Relaxed point defects in Zn2SiO4 (Pbca)

Each is one defect in a periodic cell, named by the atoms that it adds and removes. Nearby atoms may have rearranged, and its site needn't be the most stable one. Unless it was free, the lattice is the bulk crystal's, which may come from another functional.

Ni in place of one Si atom (NiO64Si15Zn32, charge -2, atomic moments summing to 1.9 μB), relaxed in r2SCAN:
112
Lattice="-6.1082 0 -9.6774 -6.1082 0 9.6774 -6.1082 10.9045 0" pbc="T T T"
Si -11.403 9.546 -8.507
Zn -9.523 7.176 -7.937
O -11.202 8.178 -7.613
O -9.722 5.301 -7.443
O -11.643 10.747 -7.42
O -7.122 2.727 -6.916
Zn -8.827 1.773 -6.628
Si -6.873 4.083 -5.994
Zn -9.96 4.848 -5.561
Zn -11.308 10.203 -5.589
O -5.55 3.895 -5.062
O -8.136 4.361 -5.005
O -9.648 9.406 -5.034
O -13.155 9.847 -5.019
O -8.727 1.501 -4.662
O -12.578 6.937 -4.7
O -5.227 1.071 -4.606
O -9.959 6.522 -4.513
Zn -7.084 0.721 -4.031
Zn -7.921 6.109 -3.829
Si -10.022 1.365 -3.68
Si -3.918 1.354 -3.684
Si -11.314 6.793 -3.675
Zn -11.877 3.724 -3.08
Zn -9.496 9.139 -3.067
Zn -5.758 3.733 -3.026
O -10.203 2.718 -2.751
O -4.096 2.691 -2.741
O -11.175 8.148 -2.737
O -3.661 0.129 -2.631
O -9.766 0.153 -2.614
O -5.89 5.54 -2.625
O -11.658 5.593 -2.612
O -6.699 0.11 -2.223
O -7.185 2.64 -2.142
O -8.727 5.661 -2.1
O -14.242 8.159 -2.096
O -8.222 8.225 -1.939
Zn -8.796 3.744 -1.823
Zn -12.568 9.137 -1.804
Zn -6.498 9.176 -1.776
Si -6.972 1.33 -1.168
Si -14.452 6.788 -1.203
Zn -5.253 6.424 -1.038
Si -8.407 6.865 -1.023
Zn -10.123 0.678 -0.781
Zn -4.013 0.685 -0.798
Zn -11.236 6.142 -0.78
O -13.133 6.476 -0.295
O -8.263 1.038 -0.226
O -2.172 1.088 -0.222
O -11.785 1.47 -0.193
O -5.667 1.485 -0.202
O -15.728 6.875 -0.199
O -7.061 6.596 -0.147
O -9.676 6.953 -0.004
O -8.626 3.906 0.151
O -2.566 3.982 0.155
O -11.256 4.328 0.178
O -5.162 4.407 0.185
O -12.688 9.397 0.174
O -6.603 9.47 0.214
O -16.207 9.832 0.242
O -10.098 9.841 0.224
Zn -6.982 4.801 0.716
Zn -13.114 4.738 0.757
Zn -14.345 10.172 0.794
Zn -8.262 10.196 0.817
Si -9.947 4.012 1.1
Si -3.882 4.121 1.124
Si -11.391 9.525 1.158
Zn -11.888 1.711 1.783
Zn -5.734 1.737 1.765
O -10.163 2.628 1.971
O -4.06 2.739 2.024
Zn -9.587 7.087 2.149
O -11.22 8.197 2.106
O -9.687 5.161 2.208
O -11.642 10.755 2.215
O -12.771 5.281 2.585
O -6.698 5.284 2.6
O -14.726 10.779 2.602
O -8.596 10.785 2.645
O -14.278 8.253 2.652
O -7.084 2.699 2.785
O -8.113 8.253 2.759
Zn -8.799 1.751 3.036
Zn -6.472 7.173 3.01
Zn -12.615 7.187 3.082
Si -6.865 4.069 3.681
Si -14.464 9.549 3.653
Si -8.346 9.57 3.72
Zn -10.008 4.706 4.078
Zn -11.316 10.176 4.054
O -9.788 6.609 4.524
O -5.531 3.978 4.623
O -13.178 9.897 4.583
O -8.135 4.294 4.671
O -9.649 9.458 4.699
O -12.794 7.162 4.938
O -8.737 1.495 5.008
O -5.216 1.082 5.062
Zn -8.18 6.196 5.511
Zn -7.074 0.721 5.604
Ni -11.152 6.805 5.84
Zn -9.639 9.12 6.698
O -8.639 5.623 7.348
O -11.153 8.127 7.331
O -6.757 0.158 7.437
O -7.151 2.728 7.589
Zn -8.837 3.749 7.861
Si -6.983 1.367 8.513

Ni in place of one Si atom (NiO64Si15Zn32, atomic moments summing to 3.7 μB), relaxed in r2SCAN:
112
Lattice="-6.1082 0 -9.6774 -6.1082 0 9.6774 -6.1082 10.9045 0" pbc="T T T"
Si -11.393 9.554 -8.5
Zn -9.521 7.187 -7.886
O -11.196 8.193 -7.59
O -9.739 5.306 -7.445
O -11.625 10.767 -7.426
O -7.139 2.736 -6.919
Zn -8.826 1.744 -6.629
Si -6.931 4.09 -6.004
Zn -10.087 4.746 -5.621
Zn -11.285 10.2 -5.6
O -8.226 4.372 -5.056
O -5.625 3.967 -5.035
O -9.625 9.407 -5.025
O -13.141 9.818 -5.043
O -8.704 1.492 -4.66
O -12.663 6.936 -4.672
O -5.204 1.077 -4.614
O -10.074 6.52 -4.627
Zn -8.232 6.142 -4.057
Zn -7.06 0.691 -4.049
Si -10.002 1.37 -3.68
Si -3.893 1.35 -3.689
Si -11.37 6.809 -3.69
Zn -11.882 3.713 -3.051
Zn -5.781 3.666 -3.066
Zn -9.498 9.162 -3.054
O -10.198 2.728 -2.765
O -4.084 2.701 -2.762
O -11.174 8.158 -2.763
O -3.644 0.137 -2.619
O -9.743 0.17 -2.6
O -5.543 5.496 -2.564
O -11.627 5.595 -2.622
O -6.698 0.129 -2.222
O -8.56 5.605 -2.227
O -7.164 2.68 -2.104
O -14.23 8.16 -2.084
O -8.131 8.178 -2.077
Zn -8.819 3.719 -1.802
Zn -12.554 9.154 -1.8
Zn -6.479 9.208 -1.732
Si -6.957 1.344 -1.157
Si -14.424 6.812 -1.158
Si -8.318 6.824 -1.158
Zn -10.112 0.702 -0.766
Zn -3.999 0.702 -0.793
Zn -11.264 6.148 -0.794
Zn -5.162 6.225 -0.823
O -8.253 1.067 -0.212
O -2.156 1.1 -0.207
O -11.764 1.495 -0.167
O -5.652 1.491 -0.189
O -13.116 6.522 -0.231
O -7.014 6.551 -0.223
O -15.712 6.937 -0.169
O -9.618 6.936 -0.179
O -8.678 3.963 0.166
O -2.584 3.969 0.177
O -11.284 4.367 0.199
O -5.178 4.4 0.212
O -12.686 9.415 0.172
O -6.604 9.445 0.227
O -16.205 9.833 0.233
O -10.084 9.833 0.207
Zn -13.139 4.739 0.758
Zn -7.022 4.767 0.756
Zn -14.341 10.192 0.787
Zn -8.254 10.237 0.809
Si -9.982 4.086 1.137
Si -11.383 9.543 1.144
Si -3.886 4.102 1.151
Zn -11.866 1.739 1.805
Zn -5.755 1.727 1.78
Zn -9.498 7.181 1.797
O -10.182 2.739 2.07
O -4.083 2.743 2.071
O -11.182 8.184 2.056
O -9.739 5.297 2.208
O -11.626 10.749 2.224
O -12.796 5.297 2.594
O -6.702 5.296 2.607
O -14.68 10.768 2.613
O -8.604 10.752 2.647
O -7.123 2.723 2.75
O -14.25 8.218 2.711
O -8.139 8.186 2.773
Zn -8.81 1.739 3.038
Zn -12.586 7.189 2.959
Zn -6.457 7.179 3.038
Si -6.927 4.073 3.671
Si -14.436 9.547 3.673
Si -8.34 9.53 3.708
Zn -10.069 4.715 4.034
Zn -11.276 10.207 4.059
O -8.226 4.332 4.622
O -13.134 9.823 4.614
O -5.629 3.957 4.652
O -9.642 9.394 4.689
O -9.949 6.513 4.93
O -12.805 7.024 4.913
O -8.703 1.475 5.01
O -5.197 1.073 5.065
Zn -7.051 0.687 5.621
Zn -8.172 6.111 5.625
Ni -11.367 6.846 5.948
Zn -9.527 9.179 6.678
O -11.157 8.221 7.145
O -8.579 5.599 7.447
O -6.72 0.17 7.463
O -7.146 2.736 7.611
Zn -8.843 3.721 7.889
Si -6.96 1.383 8.535

Ni in place of one Si atom (NiO64Si15Zn32, charge +2, atomic moments summing to 3.7 μB), relaxed in r2SCAN:
112
Lattice="-6.1082 0 -9.6774 -6.1082 0 9.6774 -6.1082 10.9045 0" pbc="T T T"
Si -11.372 9.543 -8.5
Zn -9.504 7.178 -7.875
O -11.176 8.179 -7.597
O -9.745 5.299 -7.459
O -11.609 10.754 -7.427
O -7.137 2.723 -6.91
Zn -8.829 1.734 -6.628
Si -6.954 4.083 -6.008
Zn -10.13 4.735 -5.639
Zn -11.269 10.198 -5.594
O -8.261 4.364 -5.076
O -5.651 4 -5.016
O -9.61 9.414 -5.007
O -13.129 9.825 -5.046
O -8.702 1.489 -4.658
O -12.673 6.951 -4.664
O -5.193 1.085 -4.62
O -10.087 6.522 -4.639
Zn -7.048 0.702 -4.06
Zn -8.268 6.116 -4.078
Si -10.004 1.374 -3.683
Si -3.886 1.377 -3.691
Si -11.374 6.826 -3.684
Zn -5.79 3.69 -3.068
Zn -11.88 3.726 -3.038
Zn -9.488 9.194 -3.032
O -10.2 2.728 -2.765
O -4.089 2.748 -2.791
O -11.161 8.175 -2.762
O -9.755 0.166 -2.602
O -3.637 0.174 -2.607
O -11.627 5.609 -2.617
O -5.658 5.585 -2.532
O -6.702 0.154 -2.225
O -8.546 5.597 -2.239
O -7.144 2.719 -2.08
O -14.216 8.17 -2.086
O -8.094 8.167 -2.1
Zn -8.83 3.712 -1.797
Zn -12.53 9.18 -1.797
Zn -6.46 9.207 -1.738
Si -6.944 1.367 -1.152
Si -14.441 6.819 -1.171
Si -8.32 6.822 -1.171
Zn -10.104 0.707 -0.768
Zn -3.993 0.707 -0.774
Zn -11.282 6.151 -0.783
Zn -5.184 6.201 -0.719
O -8.249 1.08 -0.215
O -2.139 1.082 -0.209
O -11.752 1.493 -0.164
O -5.643 1.497 -0.175
O -13.145 6.504 -0.237
O -7.032 6.531 -0.21
O -9.625 6.95 -0.206
O -15.732 6.951 -0.18
O -8.703 3.956 0.168
O -2.606 3.951 0.16
O -11.303 4.368 0.203
O -5.201 4.396 0.219
O -12.675 9.417 0.174
O -6.579 9.426 0.214
O -16.185 9.834 0.229
O -10.066 9.837 0.217
Zn -13.159 4.714 0.743
Zn -7.057 4.727 0.787
Zn -14.327 10.205 0.776
Zn -8.228 10.223 0.807
Si -10.004 4.089 1.144
Si -11.372 9.545 1.148
Si -3.896 4.085 1.151
Zn -11.864 1.727 1.812
Zn -5.767 1.724 1.805
Zn -9.474 7.193 1.766
O -4.093 2.741 2.083
O -10.196 2.759 2.105
O -11.169 8.178 2.051
O -9.755 5.317 2.2
O -11.619 10.747 2.231
O -12.807 5.279 2.578
O -6.708 5.302 2.611
O -14.648 10.737 2.619
O -8.592 10.748 2.64
O -7.149 2.737 2.745
O -14.234 8.168 2.765
O -8.125 8.185 2.763
Zn -12.562 7.161 2.906
Zn -8.816 1.714 3.03
Zn -6.444 7.182 3.039
Si -6.951 4.082 3.672
Si -14.417 9.524 3.694
Si -8.324 9.526 3.698
Zn -10.097 4.696 4.002
Zn -11.261 10.206 4.06
O -8.265 4.371 4.612
O -13.109 9.783 4.638
O -5.666 3.959 4.666
O -9.626 9.378 4.684
O -10 6.556 4.947
O -12.741 6.867 4.893
O -8.689 1.487 5.01
O -5.196 1.068 5.06
Zn -7.047 0.681 5.617
Zn -8.181 6.125 5.608
Ni -11.387 6.853 5.991
Zn -9.45 9.212 6.654
O -11.106 8.22 7.098
O -8.627 5.617 7.422
O -6.701 0.159 7.462
O -7.143 2.728 7.608
Zn -8.827 3.722 7.873
Si -6.943 1.38 8.533

Ni in place of one Si atom (NiO64Si15Zn32, charge -4), loosely relaxed in r2SCAN:
112
Lattice="-6.1082 0 -9.6774 -6.1082 0 9.6774 -6.1082 10.9045 0" pbc="T T T"
Si -11.416 9.527 -8.534
Zn -9.576 7.147 -7.979
O -11.232 8.17 -7.618
O -9.76 5.274 -7.451
O -11.636 10.743 -7.461
O -7.126 2.69 -6.925
Zn -8.832 1.742 -6.567
Si -6.878 4.031 -5.99
Zn -11.235 10.233 -5.641
Zn -9.939 4.889 -5.533
O -5.553 3.797 -5.078
O -9.651 9.35 -5.053
O -8.124 4.344 -4.988
O -13.06 9.874 -5.04
O -12.661 6.958 -4.652
O -7.284 7.56 -4.66
O -5.167 1.062 -4.605
O -8.633 1.539 -4.611
O -10.069 6.536 -4.548
Zn -7.014 0.713 -4.005
Zn -7.674 5.977 -3.752
Si -3.862 1.319 -3.669
Si -9.969 1.4 -3.671
Si -11.37 6.792 -3.66
Zn -11.822 3.731 -3.076
Zn -9.454 9.044 -3.128
Zn -5.72 3.694 -2.993
O -5.87 5.532 -2.882
O -4.075 2.631 -2.684
O -10.139 2.749 -2.71
O -11.196 8.152 -2.733
O -3.64 0.067 -2.649
O -9.733 0.176 -2.61
O -11.689 5.608 -2.566
O -6.676 0.127 -2.191
O -8.705 5.641 -2.126
O -14.26 8.132 -2.095
O -7.13 2.648 -2.03
O -8.246 8.249 -1.874
Zn -8.759 3.745 -1.751
Zn -12.591 9.133 -1.823
Zn -6.532 9.219 -1.842
Zn -5.261 6.558 -1.377
Si -14.484 6.772 -1.189
Si -6.948 1.311 -1.088
Si -8.396 6.843 -1.034
Zn -10.102 0.653 -0.779
Zn -4.019 0.669 -0.83
Zn -11.251 6.176 -0.725
O -2.163 1.082 -0.269
O -13.179 6.469 -0.257
O -6.982 6.561 -0.263
O -8.259 1.01 -0.179
O -11.772 1.453 -0.208
O -15.805 6.857 -0.248
O -5.657 1.406 -0.098
O -9.639 6.873 -0.012
O -12.692 9.435 0.134
O -8.612 3.941 0.217
O -2.563 3.93 0.201
O -11.25 4.337 0.235
O -5.159 4.267 0.182
O -6.608 9.465 0.182
O -16.212 9.792 0.221
O -10.088 9.829 0.169
Zn -6.918 4.834 0.688
Zn -13.118 4.72 0.77
Zn -14.359 10.102 0.84
Zn -8.275 10.179 0.772
Si -3.899 4.054 1.148
Si -11.373 9.467 1.101
Si -9.935 4.045 1.163
Zn -11.869 1.711 1.764
Zn -5.682 1.575 1.942
O -11.255 8.035 1.859
O -10.149 2.627 1.988
O -4.057 2.692 2.083
O -9.711 5.164 2.301
O -11.554 10.578 2.289
Zn -9.691 7.092 2.527
O -14.29 8.286 2.525
O -12.83 5.247 2.606
O -6.712 5.286 2.597
O -14.827 10.75 2.607
O -8.48 10.809 2.602
O -7.06 2.673 2.839
O -8.107 8.264 2.795
Zn -8.785 1.719 3.049
Zn -12.693 7.152 3.116
Zn -6.477 7.166 3.059
Si -6.879 4.08 3.695
Si -14.457 9.504 3.654
Si -8.264 9.625 3.71
Zn -11.399 9.396 4.057
Zn -10.068 4.756 4.196
O -13.187 10.067 4.481
O -5.547 4.038 4.639
O -9.801 6.67 4.612
O -8.157 4.328 4.672
O -9.532 9.594 4.709
O -8.69 1.527 5.037
O -5.135 1.246 5.052
Ni -11.538 7.258 5.085
Zn -6.93 0.8 5.501
Zn -8.238 6.222 5.594
Zn -9.651 9.123 6.644
O -11.2 8.211 7.208
O -6.742 0.204 7.379
O -8.639 5.579 7.391
O -7.113 2.772 7.617
Zn -8.828 3.723 7.909
Si -6.964 1.376 8.484

Ni in place of one Si atom (NiO64Si15Zn32, charge -3, atomic moments summing to 2.5 μB), loosely relaxed in r2SCAN:
112
Lattice="-6.1082 0 -9.6774 -6.1082 0 9.6774 -6.1082 10.9045 0" pbc="T T T"
Si -11.4 9.541 -8.511
Zn -9.511 7.17 -7.943
O -11.189 8.174 -7.62
O -9.721 5.297 -7.445
O -11.643 10.74 -7.421
O -7.137 2.724 -6.914
Zn -8.844 1.774 -6.626
Si -6.875 4.078 -5.995
Zn -9.958 4.847 -5.56
Zn -11.305 10.196 -5.59
O -5.55 3.884 -5.068
O -8.13 4.367 -5
O -9.643 9.397 -5.038
O -13.152 9.851 -5.009
O -8.729 1.51 -4.658
O -12.577 6.941 -4.697
O -5.223 1.068 -4.615
O -9.958 6.522 -4.515
Zn -7.08 0.733 -4.033
Zn -7.903 6.098 -3.818
Si -10.025 1.37 -3.679
Si -3.919 1.353 -3.687
Si -11.311 6.796 -3.674
Zn -11.89 3.734 -3.078
Zn -9.483 9.138 -3.072
Zn -5.765 3.729 -3.032
O -10.214 2.723 -2.754
O -4.104 2.69 -2.744
O -11.166 8.154 -2.743
O -3.662 0.128 -2.634
O -9.769 0.16 -2.61
O -5.889 5.543 -2.645
O -11.65 5.6 -2.606
O -6.697 0.115 -2.224
O -7.191 2.643 -2.138
O -8.725 5.667 -2.094
O -14.24 8.166 -2.088
O -8.22 8.228 -1.928
Zn -8.807 3.746 -1.823
Zn -12.561 9.139 -1.808
Zn -6.495 9.182 -1.779
Si -6.971 1.333 -1.167
Si -14.449 6.791 -1.203
Zn -5.255 6.418 -1.045
Si -8.408 6.868 -1.012
Zn -10.12 0.69 -0.773
Zn -4.011 0.686 -0.799
Zn -11.232 6.154 -0.771
O -13.134 6.473 -0.291
O -8.257 1.033 -0.219
O -2.171 1.084 -0.215
O -11.788 1.473 -0.193
O -5.666 1.492 -0.203
O -15.727 6.874 -0.204
O -7.058 6.59 -0.146
O -9.671 6.954 0.01
O -8.626 3.895 0.149
O -2.572 3.978 0.153
O -11.253 4.331 0.171
O -5.165 4.421 0.177
O -12.682 9.391 0.172
O -6.602 9.464 0.214
O -16.206 9.832 0.236
O -10.094 9.84 0.221
Zn -6.99 4.797 0.723
Zn -13.114 4.729 0.752
Zn -14.342 10.16 0.792
Zn -8.26 10.192 0.822
Si -9.948 4.005 1.097
Si -3.889 4.121 1.119
Si -11.387 9.521 1.155
Zn -11.906 1.704 1.784
Zn -5.747 1.73 1.766
O -10.175 2.618 1.958
O -4.074 2.739 2.017
O -11.221 8.196 2.106
O -9.679 5.148 2.207
Zn -9.595 7.084 2.206
O -11.64 10.749 2.215
O -12.767 5.274 2.584
O -6.696 5.284 2.604
O -14.27 8.255 2.648
O -14.726 10.778 2.6
O -8.594 10.785 2.651
O -7.092 2.7 2.79
O -8.099 8.257 2.766
Zn -8.809 1.75 3.033
Zn -6.457 7.174 3.013
Zn -12.616 7.18 3.076
Si -6.865 4.068 3.685
Si -14.46 9.549 3.651
Si -8.339 9.572 3.727
Zn -10 4.688 4.079
Zn -11.313 10.171 4.055
O -9.798 6.607 4.49
O -5.53 3.976 4.623
O -13.178 9.9 4.585
O -8.13 4.302 4.68
O -9.645 9.452 4.702
O -12.798 7.172 4.935
O -8.739 1.5 5.006
O -5.214 1.079 5.058
Zn -8.192 6.213 5.504
Zn -7.073 0.728 5.602
Ni -11.148 6.818 5.829
Zn -9.64 9.126 6.708
O -8.637 5.631 7.343
O -11.154 8.124 7.332
O -6.762 0.162 7.437
O -7.161 2.731 7.593
Zn -8.848 3.755 7.856
Si -6.987 1.37 8.514

Ni in place of one Si atom (NiO64Si15Zn32, charge -1, atomic moments summing to 2.8 μB), loosely relaxed in r2SCAN:
112
Lattice="-6.1082 0 -9.6774 -6.1082 0 9.6774 -6.1082 10.9045 0" pbc="T T T"
Si -11.4 9.55 -8.499
Zn -9.519 7.186 -7.897
O -11.2 8.188 -7.592
O -9.729 5.306 -7.446
O -11.632 10.76 -7.422
O -7.136 2.724 -6.929
Zn -8.827 1.752 -6.631
Si -6.918 4.078 -6.007
Zn -10.058 4.767 -5.611
Zn -11.289 10.193 -5.598
O -5.608 3.921 -5.053
O -8.212 4.344 -5.053
O -9.626 9.398 -5.036
O -13.144 9.822 -5.039
O -8.709 1.489 -4.662
O -12.649 6.933 -4.674
O -5.208 1.062 -4.609
O -10.051 6.509 -4.601
Zn -7.066 0.696 -4.043
Zn -8.169 6.112 -4.008
Si -3.9 1.342 -3.682
Si -10.003 1.366 -3.676
Si -11.361 6.797 -3.687
Zn -11.88 3.712 -3.064
Zn -5.77 3.68 -3.058
Zn -9.485 9.144 -3.07
O -10.194 2.723 -2.758
O -11.169 8.15 -2.76
O -4.087 2.679 -2.741
O -3.647 0.12 -2.623
O -9.745 0.162 -2.601
O -5.668 5.49 -2.576
O -11.638 5.589 -2.618
O -6.695 0.118 -2.222
O -8.633 5.624 -2.188
O -7.175 2.657 -2.119
O -14.217 8.154 -2.081
O -8.147 8.194 -2.04
Zn -8.806 3.725 -1.8
Zn -12.549 9.144 -1.799
Zn -6.459 9.195 -1.753
Si -6.962 1.334 -1.161
Si -14.413 6.801 -1.162
Si -8.335 6.839 -1.126
Zn -5.166 6.313 -0.924
Zn -10.113 0.692 -0.768
Zn -4.004 0.696 -0.799
Zn -11.241 6.144 -0.797
O -8.255 1.055 -0.215
O -2.161 1.093 -0.215
O -11.769 1.486 -0.175
O -5.656 1.489 -0.193
O -13.099 6.512 -0.239
O -7.023 6.571 -0.204
O -15.694 6.913 -0.166
O -9.628 6.953 -0.134
O -8.649 3.955 0.17
O -2.569 3.969 0.17
O -11.261 4.359 0.19
O -5.16 4.418 0.194
O -12.686 9.419 0.174
O -6.605 9.453 0.223
O -16.207 9.83 0.241
O -10.089 9.838 0.215
Zn -6.991 4.793 0.737
Zn -13.121 4.734 0.752
Zn -14.345 10.181 0.797
Zn -8.257 10.226 0.81
Si -9.961 4.072 1.132
Si -3.879 4.114 1.136
Si -11.387 9.543 1.151
Zn -11.864 1.731 1.799
Zn -5.753 1.742 1.773
Zn -9.526 7.162 1.861
O -10.172 2.709 2.034
O -4.076 2.747 2.052
O -11.197 8.192 2.07
O -9.723 5.268 2.213
O -11.63 10.76 2.221
O -12.791 5.281 2.585
O -6.696 5.295 2.605
O -14.701 10.786 2.612
O -8.605 10.758 2.647
O -14.251 8.253 2.665
O -7.114 2.72 2.762
O -8.142 8.2 2.778
Zn -8.812 1.756 3.048
Zn -12.598 7.182 2.995
Zn -6.466 7.177 3.039
Si -6.918 4.078 3.676
Si -8.347 9.539 3.717
Si -14.438 9.556 3.66
Zn -10.074 4.766 4.069
Zn -11.283 10.208 4.057
O -5.606 3.96 4.642
O -8.206 4.327 4.632
O -13.143 9.863 4.597
O -9.644 9.43 4.704
O -9.94 6.564 4.846
O -12.856 7.065 4.894
O -8.714 1.482 5.016
O -5.2 1.081 5.07
Zn -7.056 0.704 5.618
Zn -8.214 6.161 5.592
Ni -11.38 6.847 5.927
Zn -9.561 9.146 6.7
O -11.122 8.156 7.262
O -8.569 5.602 7.43
O -6.727 0.165 7.455
O -7.146 2.728 7.6
Zn -8.841 3.733 7.875
Si -6.965 1.376 8.527

Ni in place of one Si atom (NiO64Si15Zn32, charge +1, atomic moments summing to 4.7 μB), relaxed in r2SCAN:
112
Lattice="-6.1082 0 -9.6774 -6.1082 0 9.6774 -6.1082 10.9045 0" pbc="T T T"
Si -11.384 9.55 -8.508
Zn -9.518 7.187 -7.894
O -11.19 8.185 -7.602
O -9.738 5.306 -7.455
O -11.623 10.76 -7.433
O -7.138 2.737 -6.908
Zn -8.822 1.732 -6.624
Si -6.941 4.094 -6.001
Zn -10.102 4.748 -5.628
Zn -11.279 10.203 -5.603
O -8.236 4.391 -5.057
O -5.642 3.997 -5.014
O -9.622 9.409 -5.02
O -13.135 9.817 -5.041
O -8.698 1.497 -4.655
O -12.672 6.939 -4.667
O -5.198 1.085 -4.621
O -10.083 6.528 -4.633
Zn -7.051 0.694 -4.055
Zn -8.254 6.152 -4.067
Si -10.003 1.377 -3.683
Si -3.887 1.356 -3.694
Si -11.375 6.82 -3.686
Zn -5.779 3.661 -3.063
Zn -11.879 3.722 -3.044
Zn -9.499 9.174 -3.048
O -10.198 2.732 -2.766
O -4.081 2.717 -2.778
O -11.174 8.167 -2.762
O -3.641 0.149 -2.617
O -9.752 0.174 -2.599
O -11.627 5.605 -2.618
O -5.542 5.521 -2.545
O -6.707 0.139 -2.223
O -8.526 5.598 -2.238
O -7.151 2.702 -2.083
O -14.231 8.163 -2.092
O -8.114 8.169 -2.091
Zn -8.824 3.714 -1.798
Zn -12.546 9.167 -1.795
Zn -6.489 9.236 -1.74
Si -6.952 1.352 -1.15
Si -14.44 6.813 -1.174
Si -8.314 6.821 -1.164
Zn -10.109 0.708 -0.761
Zn -3.994 0.698 -0.787
Zn -11.282 6.154 -0.784
Zn -5.179 6.158 -0.74
O -8.251 1.077 -0.208
O -2.149 1.099 -0.205
O -11.759 1.5 -0.161
O -5.645 1.486 -0.183
O -13.145 6.515 -0.234
O -7.017 6.531 -0.218
O -15.741 6.941 -0.198
O -9.617 6.932 -0.196
O -8.701 3.963 0.168
O -2.599 3.967 0.169
O -11.301 4.376 0.21
O -5.196 4.376 0.231
O -12.682 9.41 0.173
O -6.595 9.435 0.213
O -16.197 9.829 0.223
O -10.075 9.827 0.21
Zn -13.154 4.731 0.758
Zn -7.05 4.732 0.786
Zn -14.334 10.199 0.778
Zn -8.242 10.236 0.808
Si -9.999 4.094 1.145
Si -11.377 9.541 1.144
Si -3.889 4.087 1.159
Zn -11.867 1.734 1.812
Zn -5.75 1.717 1.789
Zn -9.49 7.193 1.777
O -4.081 2.74 2.086
O -10.193 2.76 2.101
O -11.18 8.178 2.055
O -9.745 5.312 2.211
O -11.622 10.742 2.228
O -12.797 5.296 2.594
O -6.7 5.297 2.613
O -8.598 10.746 2.645
O -14.668 10.755 2.612
O -7.127 2.726 2.741
O -14.25 8.196 2.73
O -8.134 8.181 2.771
Zn -12.583 7.181 2.935
Zn -8.808 1.724 3.029
Zn -6.449 7.182 3.038
Si -6.928 4.069 3.67
Si -14.432 9.537 3.678
Si -8.33 9.526 3.705
Zn -10.076 4.665 4.008
Zn -11.269 10.207 4.06
O -8.238 4.333 4.614
O -13.126 9.8 4.623
O -5.638 3.957 4.658
O -9.634 9.382 4.687
O -12.782 6.999 4.924
O -8.696 1.477 5.005
O -9.975 6.498 4.953
O -5.194 1.072 5.06
Zn -7.048 0.688 5.612
Zn -8.158 6.082 5.611
Ni -11.359 6.857 5.979
Zn -9.467 9.216 6.66
O -11.163 8.278 7.06
O -8.605 5.603 7.425
O -6.713 0.184 7.459
O -7.14 2.745 7.618
Zn -8.834 3.714 7.884
Si -6.954 1.392 8.54
